Relaxed structures from a DFT study of Al(N(CH3)2)3Cl adsorbed on Al-terminated γ-TiAl(110)

They can include metastable forms and reference structures, such as a clean host or a free molecule. Learned potentials proposed many of the starting structures, and made any amorphous part.

A slab (Al65C6ClH18N3Ti48), relaxed in rev-vdW-DF2 with the first 64 atoms held:
141
Lattice="13.8647 0 0 -4.3372 13.1689 0 0 0 27.5" pbc="T T F"
Al 5.795 0.823 6
Al 12.727 0.823 6
Al 3.519 2.469 6
Al 10.452 2.469 6
Al 1.244 4.115 6
Al 8.177 4.115 6
Al -1.031 5.761 6
Al 5.901 5.761 6
Al 3.626 7.407 6
Al 10.559 7.407 6
Al 1.351 9.054 6
Al 8.283 9.054 6
Al -0.924 10.7 6
Al 6.008 10.7 6
Al -3.2 12.346 6
Al 3.733 12.346 6
Ti 3.466 0 7.404
Ti 10.399 0 7.404
Ti 1.191 1.646 7.404
Ti 8.123 1.646 7.404
Ti -1.084 3.292 7.404
Ti 5.848 3.292 7.404
Ti 3.573 4.938 7.404
Ti 10.505 4.938 7.404
Ti 1.298 6.584 7.404
Ti 8.23 6.584 7.404
Ti -0.978 8.23 7.404
Ti 5.955 8.23 7.404
Ti -3.253 9.877 7.404
Ti 3.679 9.877 7.404
Ti 1.404 11.523 7.404
Ti 8.337 11.523 7.404
Al 5.795 0.823 8.808
Al 12.727 0.823 8.808
Al 3.519 2.469 8.808
Al 10.452 2.469 8.808
Al 1.244 4.115 8.808
Al 8.177 4.115 8.808
Al -1.031 5.761 8.808
Al 5.901 5.761 8.808
Al 3.626 7.407 8.808
Al 10.559 7.407 8.808
Al 1.351 9.054 8.808
Al 8.283 9.054 8.808
Al -0.924 10.7 8.808
Al 6.008 10.7 8.808
Al -3.2 12.346 8.808
Al 3.733 12.346 8.808
Ti 3.466 0 10.212
Ti 10.399 0 10.212
Ti 1.191 1.646 10.212
Ti 8.123 1.646 10.212
Ti -1.084 3.292 10.212
Ti 5.848 3.292 10.212
Ti 3.573 4.938 10.212
Ti 10.505 4.938 10.212
Ti 1.298 6.584 10.212
Ti 8.23 6.584 10.212
Ti -0.978 8.23 10.212
Ti 5.955 8.23 10.212
Ti -3.253 9.877 10.212
Ti 3.679 9.877 10.212
Ti 1.404 11.523 10.212
Ti 8.337 11.523 10.212
Al 5.786 0.809 11.597
Al 12.694 0.827 11.645
Al 3.509 2.475 11.611
Al 1.233 4.138 11.628
Al 8.184 4.09 11.643
Al 5.918 5.744 11.625
Al -1.028 5.795 11.65
Al 3.643 7.399 11.597
Al 1.362 9.06 11.618
Al 8.315 9.054 11.641
Al -0.924 10.711 11.623
Al 6.012 10.694 11.628
Al 3.72 12.323 11.635
Al -3.224 12.353 11.623
Al 10.436 2.451 11.658
Al 10.587 7.428 11.659
Ti 3.42 0.003 12.975
Ti 1.155 1.689 13.025
Ti 5.85 3.249 13.038
Ti 3.574 4.926 13.019
Ti 6.003 8.207 13.016
Ti 3.7 9.859 13.015
Ti 1.387 11.49 13.018
Ti 8.084 1.551 13.103
Ti 12.762 3.334 13.068
Ti 10.512 4.936 13.08
Ti 1.322 6.649 13.054
Ti 8.264 6.557 13.057
Ti -0.901 8.355 13.137
Ti -3.182 9.935 13.11
Ti 8.317 11.521 13.057
Ti 5.98 13.108 13.121
Al 5.716 0.781 14.267
Al 3.495 2.469 14.321
Al 5.918 5.729 14.342
Al 3.694 7.373 14.267
Al -3.231 12.398 14.34
Al 12.692 0.84 14.361
Al 10.421 2.437 14.391
Al 8.177 4.075 14.37
Al 1.242 4.157 14.353
Al -1.01 5.821 14.37
Al 10.604 7.441 14.382
Al 8.316 9.042 14.36
Al 5.998 10.65 14.36
Al 1.473 9.063 14.57
Al -0.797 10.906 14.654
Al 3.489 12.127 14.707
H 4.243 0.228 16.423
N 1.669 8.999 16.613
H 3.804 9.018 16.57
H -0.308 8.19 16.661
N -0.469 11.305 16.666
N 3.001 12.019 16.733
H 6.186 0.671 16.793
H 3.076 7.431 16.906
H -1.755 12.999 16.865
H 0.977 7.032 16.994
C -0.701 12.725 17.045
H 7.922 0.879 17.077
C 2.985 8.516 17.1
H -1.544 9.494 17.115
H 4.621 10.642 17.052
Al 1.407 10.852 17.091
C 0.65 8.069 17.177
C 7.063 0.216 17.276
H -2.475 10.985 17.284
H 5.002 12.34 17.383
C -1.484 10.532 17.453
C 4.22 11.568 17.478
H -0.471 12.887 18.112
H 3.09 8.674 18.188
H 0.523 8.223 18.262
H 6.88 0.172 18.362
H -1.258 10.559 18.53
H 4 11.413 18.546
Cl 1.393 10.877 19.274

A slab (Al65C6ClH18N3Ti48), relaxed in rev-vdW-DF2 with the first 64 atoms held:
141
Lattice="13.8647 0 0 -4.3372 13.1689 0 0 0 27.5" pbc="T T F"
Al 5.795 0.823 6
Al 12.727 0.823 6
Al 3.519 2.469 6
Al 10.452 2.469 6
Al 1.244 4.115 6
Al 8.177 4.115 6
Al -1.031 5.761 6
Al 5.901 5.761 6
Al 3.626 7.407 6
Al 10.559 7.407 6
Al 1.351 9.054 6
Al 8.283 9.054 6
Al -0.924 10.7 6
Al 6.008 10.7 6
Al -3.2 12.346 6
Al 3.733 12.346 6
Ti 3.466 0 7.404
Ti 10.399 0 7.404
Ti 1.191 1.646 7.404
Ti 8.123 1.646 7.404
Ti -1.084 3.292 7.404
Ti 5.848 3.292 7.404
Ti 3.573 4.938 7.404
Ti 10.505 4.938 7.404
Ti 1.298 6.584 7.404
Ti 8.23 6.584 7.404
Ti -0.978 8.23 7.404
Ti 5.955 8.23 7.404
Ti -3.253 9.877 7.404
Ti 3.679 9.877 7.404
Ti 1.404 11.523 7.404
Ti 8.337 11.523 7.404
Al 5.795 0.823 8.808
Al 12.727 0.823 8.808
Al 3.519 2.469 8.808
Al 10.452 2.469 8.808
Al 1.244 4.115 8.808
Al 8.177 4.115 8.808
Al -1.031 5.761 8.808
Al 5.901 5.761 8.808
Al 3.626 7.407 8.808
Al 10.559 7.407 8.808
Al 1.351 9.054 8.808
Al 8.283 9.054 8.808
Al -0.924 10.7 8.808
Al 6.008 10.7 8.808
Al -3.2 12.346 8.808
Al 3.733 12.346 8.808
Ti 3.466 0 10.212
Ti 10.399 0 10.212
Ti 1.191 1.646 10.212
Ti 8.123 1.646 10.212
Ti -1.084 3.292 10.212
Ti 5.848 3.292 10.212
Ti 3.573 4.938 10.212
Ti 10.505 4.938 10.212
Ti 1.298 6.584 10.212
Ti 8.23 6.584 10.212
Ti -0.978 8.23 10.212
Ti 5.955 8.23 10.212
Ti -3.253 9.877 10.212
Ti 3.679 9.877 10.212
Ti 1.404 11.523 10.212
Ti 8.337 11.523 10.212
Al 5.791 0.818 11.626
Al 12.726 0.828 11.623
Al 3.508 2.454 11.629
Al 10.438 2.478 11.612
Al 1.234 4.1 11.629
Al 8.16 4.122 11.632
Al -1.034 5.756 11.626
Al 5.889 5.759 11.642
Al 3.628 7.395 11.642
Al 10.553 7.424 11.631
Al 1.363 9.04 11.632
Al 8.29 9.079 11.644
Al -0.912 10.69 11.612
Al 6.03 10.714 11.644
Al -3.194 12.346 11.623
Al 3.751 12.346 11.631
Ti 1.153 1.594 13.05
Ti 8.107 1.643 13.036
Ti 12.758 3.274 13.031
Ti 10.487 4.966 13.027
Ti -0.976 8.214 13.036
Ti 1.437 11.515 13.027
Ti -0.881 13.142 13.03
Ti 10.442 0.041 13.063
Ti 5.812 3.272 13.061
Ti 3.534 4.885 13.083
Ti 1.289 6.543 13.062
Ti 8.215 6.61 13.056
Ti 5.965 8.244 13.069
Ti -3.227 9.931 13.063
Ti 3.709 9.871 13.056
Ti 8.398 11.607 13.107
Al 10.41 2.51 14.308
Al -0.872 10.672 14.308
Al 5.786 0.799 14.355
Al 3.476 2.405 14.382
Al 1.197 4.053 14.383
Al 8.155 4.127 14.353
Al -1.051 5.745 14.356
Al 5.883 5.754 14.37
Al 3.625 7.387 14.37
Al 10.554 7.429 14.354
Al 1.369 9.037 14.353
Al 8.305 9.101 14.367
Al 6.046 10.735 14.367
Al 3.755 12.348 14.354
Al 12.738 0.904 14.647
Al -3.125 12.381 14.646
H 3.289 0.041 16.722
H 10.62 0.298 16.696
N 12.636 1.007 16.692
H -0.992 3.135 16.725
H -3.032 10.18 16.695
N -2.993 12.316 16.691
H 11.183 2.572 16.858
H 9.243 10.94 16.905
H -1.05 11.43 16.856
H 7.504 12.197 16.904
C 11.587 0.063 17.174
C 12.227 2.362 17.16
C -3.559 11.024 17.174
C -1.578 12.354 17.158
Cl 1.739 2.404 17.262
Al 0.471 0.649 17.575
H 11.468 0.143 18.267
H 12.276 2.417 18.263
H -3.444 10.937 18.266
H -1.54 12.419 18.261
H 8.56 11.827 19.267
N 0.278 0.379 19.358
H 1.479 2.032 19.912
C 9.042 12.492 19.997
C 0.894 1.225 20.369
H 9.682 11.859 20.647
H 8.241 12.902 20.649
H 1.572 0.642 21.026
H 0.131 1.688 21.029

A slab (Al65C6ClH18N3Ti48), relaxed in rev-vdW-DF2 with the first 64 atoms held:
141
Lattice="13.8647 0 0 -4.3372 13.1689 0 0 0 27.5" pbc="T T F"
Al 5.795 0.823 6
Al 12.727 0.823 6
Al 3.519 2.469 6
Al 10.452 2.469 6
Al 1.244 4.115 6
Al 8.177 4.115 6
Al -1.031 5.761 6
Al 5.901 5.761 6
Al 3.626 7.407 6
Al 10.559 7.407 6
Al 1.351 9.054 6
Al 8.283 9.054 6
Al -0.924 10.7 6
Al 6.008 10.7 6
Al -3.2 12.346 6
Al 3.733 12.346 6
Ti 3.466 0 7.404
Ti 10.399 0 7.404
Ti 1.191 1.646 7.404
Ti 8.123 1.646 7.404
Ti -1.084 3.292 7.404
Ti 5.848 3.292 7.404
Ti 3.573 4.938 7.404
Ti 10.505 4.938 7.404
Ti 1.298 6.584 7.404
Ti 8.23 6.584 7.404
Ti -0.978 8.23 7.404
Ti 5.955 8.23 7.404
Ti -3.253 9.877 7.404
Ti 3.679 9.877 7.404
Ti 1.404 11.523 7.404
Ti 8.337 11.523 7.404
Al 5.795 0.823 8.808
Al 12.727 0.823 8.808
Al 3.519 2.469 8.808
Al 10.452 2.469 8.808
Al 1.244 4.115 8.808
Al 8.177 4.115 8.808
Al -1.031 5.761 8.808
Al 5.901 5.761 8.808
Al 3.626 7.407 8.808
Al 10.559 7.407 8.808
Al 1.351 9.054 8.808
Al 8.283 9.054 8.808
Al -0.924 10.7 8.808
Al 6.008 10.7 8.808
Al -3.2 12.346 8.808
Al 3.733 12.346 8.808
Ti 3.466 0 10.212
Ti 10.399 0 10.212
Ti 1.191 1.646 10.212
Ti 8.123 1.646 10.212
Ti -1.084 3.292 10.212
Ti 5.848 3.292 10.212
Ti 3.573 4.938 10.212
Ti 10.505 4.938 10.212
Ti 1.298 6.584 10.212
Ti 8.23 6.584 10.212
Ti -0.978 8.23 10.212
Ti 5.955 8.23 10.212
Ti -3.253 9.877 10.212
Ti 3.679 9.877 10.212
Ti 1.404 11.523 10.212
Ti 8.337 11.523 10.212
Al 5.781 0.831 11.617
Al 12.711 0.807 11.639
Al 3.502 2.475 11.634
Al 10.442 2.452 11.621
Al 1.235 4.111 11.643
Al 8.173 4.11 11.625
Al -1.027 5.749 11.64
Al 5.896 5.778 11.63
Al 3.634 7.433 11.645
Al 10.571 7.395 11.629
Al 8.296 9.045 11.608
Al 1.373 9.067 11.643
Al -0.906 10.7 11.631
Al 6.013 10.703 11.624
Al -3.204 12.341 11.626
Al 3.73 12.352 11.625
Ti 8.097 1.623 13.039
Ti 5.833 3.32 13.031
Ti 8.23 6.57 13.03
Ti -3.22 9.869 13.024
Ti 8.325 11.493 13.025
Ti -0.889 13.164 13.039
Ti 1.152 1.62 13.068
Ti 12.751 3.245 13.079
Ti 10.502 4.905 13.051
Ti 3.563 4.966 13.058
Ti 1.309 6.595 13.068
Ti -0.949 8.223 13.053
Ti 5.98 8.288 13.063
Ti 3.741 9.962 13.105
Ti 1.446 11.562 13.063
Ti 6.013 13.118 13.069
Al 5.753 0.86 14.32
Al 10.415 2.429 14.344
Al 8.163 4.108 14.346
Al 10.575 7.39 14.35
Al 8.337 9.025 14.3
Al 12.663 0.748 14.401
Al 3.498 2.48 14.355
Al 1.23 4.107 14.372
Al -1.031 5.742 14.371
Al 5.899 5.787 14.354
Al 3.648 7.456 14.368
Al 1.387 9.085 14.362
Al -0.902 10.699 14.356
Al -3.212 12.318 14.357
Al 6.089 10.736 14.656
Al 3.733 12.425 14.671
H 9.619 1.937 16.528
H 8.23 9.824 16.718
H 3.114 10.356 16.727
N 6.261 10.667 16.698
H 1.737 11.47 16.749
H 8.181 11.607 16.739
N 3.639 12.434 16.725
H 7.783 1.402 16.839
H 6.32 8.536 16.756
H 4.687 9.218 16.858
H 6.263 0.503 17.03
H 11.225 2.553 17.019
C 7.687 10.703 17.119
C 2.753 11.303 17.145
C 5.724 9.36 17.184
C 7.342 0.498 17.273
C 10.383 1.894 17.325
N 10.831 0.539 17.549
Al 5.411 12.222 17.53
H 12.8 1.12 18.104
H 9.928 2.367 18.224
H 7.766 10.655 18.219
H 2.711 11.227 18.243
H 5.768 9.31 18.283
H 7.435 0.531 18.373
C 11.928 0.578 18.52
H 7.922 12.742 18.808
H 11.629 1.096 19.453
Cl 5.06 11.624 19.594
